Relaxed crystal structures

Pr3Ga5O12 (Ia-3d), relaxed in r2SCAN:
{"group": "Ia-3d", "cell": {"a": 12.591}, "sites": [["Pr", "24c", 0.125, 0, 0.25], ["Ga", "16a", 0, 0, 0], ["Ga", "24d", 0.375, 0, 0.25], ["O", "96h", 0.031, 0.0511, 0.648]]}

Lu3B5O12 (Pmna), relaxed in r2SCAN:
{"group": "Pmna", "cell": {"a": 12.728, "b": 4.573, "c": 12.424}, "sites": [["Lu", "4e", 0.1322, 0, 0], ["Lu", "8i", 0.1354, 0.0028, 0.3064], ["B", "4f", 0.3384, 0.5, 0], ["B", "4h", 0, 0.4575, 0.3736], ["B", "4h", 0, 0.4628, 0.1492], ["B", "8i", 0.2019, 0.4677, 0.8491], ["O", "4g", 0.25, 0.66, 0.25], ["O", "4h", 0, 0.2394, 0.6398], ["O", "4h", 0, 0.242, 0.0697], ["O", "4h", 0, 0.3043, 0.2613], ["O", "8i", 0.0949, 0.3396, 0.855], ["O", "8i", 0.0959, 0.335, 0.4257], ["O", "8i", 0.2041, 0.2215, 0.1517], ["O", "8i", 0.2331, 0.3087, 0.5644]]}

Yb3B5O12 (Pmna), relaxed in r2SCAN:
{"group": "Pmna", "cell": {"a": 12.74, "b": 4.601, "c": 12.449}, "sites": [["Yb", "4e", 0.1321, 0, 0], ["Yb", "8i", 0.1358, 0.0017, 0.308], ["B", "4f", 0.3379, 0.5, 0], ["B", "4h", 0, 0.4562, 0.3739], ["B", "4h", 0, 0.4619, 0.1504], ["B", "8i", 0.2019, 0.4696, 0.8487], ["O", "4g", 0.25, 0.6555, 0.25], ["O", "4h", 0, 0.2398, 0.0718], ["O", "4h", 0, 0.2415, 0.6392], ["O", "4h", 0, 0.3051, 0.2626], ["O", "8i", 0.0957, 0.3351, 0.4265], ["O", "8i", 0.0948, 0.3437, 0.8546], ["O", "8i", 0.2047, 0.2209, 0.1512], ["O", "8i", 0.2335, 0.3112, 0.5647]]}

Yb3Al5O12 (Ia-3d), relaxed in r2SCAN:
{"group": "Ia-3d", "cell": {"a": 11.916}, "sites": [["Yb", "24c", 0.125, 0, 0.25], ["Al", "16a", 0, 0, 0], ["Al", "24d", 0.375, 0, 0.25], ["O", "96h", 0.0301, 0.0519, 0.6493]]}

Ho3Ga5O12 (Ia-3d), relaxed in r2SCAN:
{"group": "Ia-3d", "cell": {"a": 12.233}, "sites": [["Ho", "24c", 0.125, 0, 0.25], ["Ga", "16a", 0, 0, 0], ["Ga", "24d", 0.375, 0, 0.25], ["O", "96h", 0.0272, 0.0561, 0.6501]]}
